Relaxed structures from a DFT study of a single Ir adatom at a B step (with a triangular microfacet) of Ir(111)

They can include metastable forms and reference structures, such as a clean host or a free molecule. Learned potentials proposed many of the starting structures, and made any amorphous part.

A clean slab (Ir96), relaxed in r2SCAN+rVV10 with the first 48 atoms held:
96
Lattice="10.8442 0 0 0 12.7159 0 0 0 24.9" pbc="T T F"
Ir 0 4.624 2
Ir 2.711 4.624 2
Ir 5.422 4.624 2
Ir 8.133 4.624 2
Ir 1.355 6.936 2.409
Ir 4.067 6.936 2.409
Ir 6.778 6.936 2.409
Ir 9.489 6.936 2.409
Ir 0 9.248 2.817
Ir 2.711 9.248 2.817
Ir 5.422 9.248 2.817
Ir 8.133 9.248 2.817
Ir 1.355 11.56 3.226
Ir 4.067 11.56 3.226
Ir 6.778 11.56 3.226
Ir 9.489 11.56 3.226
Ir 0 1.156 3.635
Ir 2.711 1.156 3.635
Ir 5.422 1.156 3.635
Ir 8.133 1.156 3.635
Ir 1.355 3.468 4.043
Ir 4.067 3.468 4.043
Ir 6.778 3.468 4.043
Ir 9.489 3.468 4.043
Ir 0 5.78 4.452
Ir 2.711 5.78 4.452
Ir 5.422 5.78 4.452
Ir 8.133 5.78 4.452
Ir 1.355 8.092 4.861
Ir 4.067 8.092 4.861
Ir 6.778 8.092 4.861
Ir 9.489 8.092 4.861
Ir 0 10.404 5.27
Ir 2.711 10.404 5.27
Ir 5.422 10.404 5.27
Ir 8.133 10.404 5.27
Ir 1.355 0 5.678
Ir 4.067 0 5.678
Ir 6.778 0 5.678
Ir 9.489 0 5.678
Ir 0 2.312 6.087
Ir 2.711 2.312 6.087
Ir 5.422 2.312 6.087
Ir 8.133 2.312 6.087
Ir 1.355 4.624 6.496
Ir 4.067 4.624 6.496
Ir 6.778 4.624 6.496
Ir 9.489 4.624 6.496
Ir 0 6.926 6.872
Ir 2.711 6.926 6.872
Ir 5.422 6.926 6.872
Ir 8.133 6.926 6.872
Ir 1.355 9.23 7.301
Ir 4.067 9.23 7.301
Ir 6.778 9.23 7.301
Ir 9.489 9.23 7.301
Ir 0 11.555 7.682
Ir 2.711 11.555 7.682
Ir 5.422 11.555 7.682
Ir 8.133 11.555 7.682
Ir 1.355 1.141 8.118
Ir 4.067 1.141 8.118
Ir 6.778 1.141 8.118
Ir 9.489 1.141 8.118
Ir 0 3.436 8.496
Ir 2.711 3.436 8.496
Ir 5.422 3.436 8.496
Ir 8.133 3.436 8.496
Ir 1.355 5.772 8.903
Ir 4.067 5.772 8.903
Ir 6.778 5.772 8.903
Ir 9.489 5.772 8.903
Ir 0 8.139 9.42
Ir 2.711 8.139 9.42
Ir 5.422 8.139 9.42
Ir 8.133 8.139 9.42
Ir 1.355 10.433 9.704
Ir 4.067 10.433 9.704
Ir 6.778 10.433 9.704
Ir 9.489 10.433 9.704
Ir 0 12.709 10.11
Ir 2.711 12.709 10.11
Ir 5.422 12.709 10.11
Ir 8.133 12.709 10.11
Ir 1.355 2.311 10.509
Ir 4.067 2.311 10.509
Ir 6.778 2.311 10.509
Ir 9.489 2.311 10.509
Ir 0 4.583 10.903
Ir 2.711 4.583 10.903
Ir 5.422 4.583 10.903
Ir 8.133 4.583 10.903
Ir 1.355 6.81 11.26
Ir 4.067 6.81 11.26
Ir 6.778 6.81 11.26
Ir 9.489 6.81 11.26

A clean slab (Ir96), relaxed in PBEsol with the first 48 atoms held:
96
Lattice="10.834 0 0 0 12.704 0 0 0 24.8766" pbc="T T F"
Ir 0 4.62 1.998
Ir 2.708 4.62 1.998
Ir 5.417 4.62 1.998
Ir 8.125 4.62 1.998
Ir 1.354 6.929 2.406
Ir 4.063 6.929 2.406
Ir 6.771 6.929 2.406
Ir 9.48 6.929 2.406
Ir 0 9.239 2.815
Ir 2.708 9.239 2.815
Ir 5.417 9.239 2.815
Ir 8.125 9.239 2.815
Ir 1.354 11.549 3.223
Ir 4.063 11.549 3.223
Ir 6.771 11.549 3.223
Ir 9.48 11.549 3.223
Ir 0 1.155 3.631
Ir 2.708 1.155 3.631
Ir 5.417 1.155 3.631
Ir 8.125 1.155 3.631
Ir 1.354 3.465 4.04
Ir 4.063 3.465 4.04
Ir 6.771 3.465 4.04
Ir 9.48 3.465 4.04
Ir 0 5.775 4.448
Ir 2.708 5.775 4.448
Ir 5.417 5.775 4.448
Ir 8.125 5.775 4.448
Ir 1.354 8.084 4.856
Ir 4.063 8.084 4.856
Ir 6.771 8.084 4.856
Ir 9.48 8.084 4.856
Ir 0 10.394 5.265
Ir 2.708 10.394 5.265
Ir 5.417 10.394 5.265
Ir 8.125 10.394 5.265
Ir 1.354 0 5.673
Ir 4.063 0 5.673
Ir 6.771 0 5.673
Ir 9.48 0 5.673
Ir 0 2.31 6.081
Ir 2.708 2.31 6.081
Ir 5.417 2.31 6.081
Ir 8.125 2.31 6.081
Ir 1.354 4.62 6.49
Ir 4.063 4.62 6.49
Ir 6.771 4.62 6.49
Ir 9.48 4.62 6.49
Ir 0 6.922 6.868
Ir 2.708 6.922 6.868
Ir 5.417 6.922 6.868
Ir 8.125 6.922 6.868
Ir 1.354 9.223 7.294
Ir 4.063 9.223 7.294
Ir 6.771 9.223 7.294
Ir 9.48 9.223 7.294
Ir 0 11.545 7.676
Ir 2.708 11.545 7.676
Ir 5.417 11.545 7.676
Ir 8.125 11.545 7.676
Ir 1.354 1.141 8.108
Ir 4.063 1.141 8.108
Ir 6.771 1.141 8.108
Ir 9.48 1.141 8.108
Ir 0 3.435 8.488
Ir 2.708 3.435 8.488
Ir 5.417 3.435 8.488
Ir 8.125 3.435 8.488
Ir 1.354 5.765 8.892
Ir 4.063 5.765 8.892
Ir 6.771 5.765 8.892
Ir 9.48 5.765 8.892
Ir 0 8.129 9.41
Ir 2.708 8.129 9.41
Ir 5.417 8.129 9.41
Ir 8.125 8.129 9.41
Ir 1.354 10.424 9.693
Ir 4.063 10.424 9.693
Ir 6.771 10.424 9.693
Ir 9.48 10.424 9.693
Ir 0 12.698 10.098
Ir 2.708 12.698 10.098
Ir 5.417 12.698 10.098
Ir 8.125 12.698 10.098
Ir 1.354 2.306 10.498
Ir 4.063 2.306 10.498
Ir 6.771 2.306 10.498
Ir 9.48 2.306 10.498
Ir 0 4.577 10.891
Ir 2.708 4.577 10.891
Ir 5.417 4.577 10.891
Ir 8.125 4.577 10.891
Ir 1.354 6.8 11.249
Ir 4.063 6.8 11.249
Ir 6.771 6.8 11.249
Ir 9.48 6.8 11.249

A clean slab (Ir96), relaxed in RPBE with the first 48 atoms held:
96
Lattice="10.9924 0 0 0 12.8898 0 0 0 25.2404" pbc="T T F"
Ir 0 4.687 2.027
Ir 2.748 4.687 2.027
Ir 5.496 4.687 2.027
Ir 8.244 4.687 2.027
Ir 1.374 7.031 2.442
Ir 4.122 7.031 2.442
Ir 6.87 7.031 2.442
Ir 9.618 7.031 2.442
Ir 0 9.374 2.856
Ir 2.748 9.374 2.856
Ir 5.496 9.374 2.856
Ir 8.244 9.374 2.856
Ir 1.374 11.718 3.27
Ir 4.122 11.718 3.27
Ir 6.87 11.718 3.27
Ir 9.618 11.718 3.27
Ir 0 1.172 3.685
Ir 2.748 1.172 3.685
Ir 5.496 1.172 3.685
Ir 8.244 1.172 3.685
Ir 1.374 3.515 4.099
Ir 4.122 3.515 4.099
Ir 6.87 3.515 4.099
Ir 9.618 3.515 4.099
Ir 0 5.859 4.513
Ir 2.748 5.859 4.513
Ir 5.496 5.859 4.513
Ir 8.244 5.859 4.513
Ir 1.374 8.203 4.927
Ir 4.122 8.203 4.927
Ir 6.87 8.203 4.927
Ir 9.618 8.203 4.927
Ir 0 10.546 5.342
Ir 2.748 10.546 5.342
Ir 5.496 10.546 5.342
Ir 8.244 10.546 5.342
Ir 1.374 0 5.756
Ir 4.122 0 5.756
Ir 6.87 0 5.756
Ir 9.618 0 5.756
Ir 0 2.344 6.17
Ir 2.748 2.344 6.17
Ir 5.496 2.344 6.17
Ir 8.244 2.344 6.17
Ir 1.374 4.687 6.585
Ir 4.122 4.687 6.585
Ir 6.87 4.687 6.585
Ir 9.618 4.687 6.585
Ir 0 7.021 6.964
Ir 2.748 7.021 6.964
Ir 5.496 7.021 6.964
Ir 8.244 7.021 6.964
Ir 1.374 9.355 7.399
Ir 4.122 9.355 7.399
Ir 6.87 9.355 7.399
Ir 9.618 9.355 7.399
Ir 0 11.714 7.783
Ir 2.748 11.714 7.783
Ir 5.496 11.714 7.783
Ir 8.244 11.714 7.783
Ir 1.374 1.158 8.225
Ir 4.122 1.158 8.225
Ir 6.87 1.158 8.225
Ir 9.618 1.158 8.225
Ir 0 3.484 8.608
Ir 2.748 3.484 8.608
Ir 5.496 3.484 8.608
Ir 8.244 3.484 8.608
Ir 1.374 5.851 9.021
Ir 4.122 5.851 9.021
Ir 6.87 5.851 9.021
Ir 9.618 5.851 9.021
Ir 0 8.253 9.554
Ir 2.748 8.253 9.554
Ir 5.496 8.253 9.554
Ir 8.244 8.253 9.554
Ir 1.374 10.579 9.831
Ir 4.122 10.579 9.831
Ir 6.87 10.579 9.831
Ir 9.618 10.579 9.831
Ir 0 12.883 10.244
Ir 2.748 12.883 10.244
Ir 5.496 12.883 10.244
Ir 8.244 12.883 10.244
Ir 1.374 2.341 10.649
Ir 4.122 2.341 10.649
Ir 6.87 2.341 10.649
Ir 9.618 2.341 10.649
Ir 0 4.641 11.05
Ir 2.748 4.641 11.05
Ir 5.496 4.641 11.05
Ir 8.244 4.641 11.05
Ir 1.374 6.895 11.414
Ir 4.122 6.895 11.414
Ir 6.87 6.895 11.414
Ir 9.618 6.895 11.414
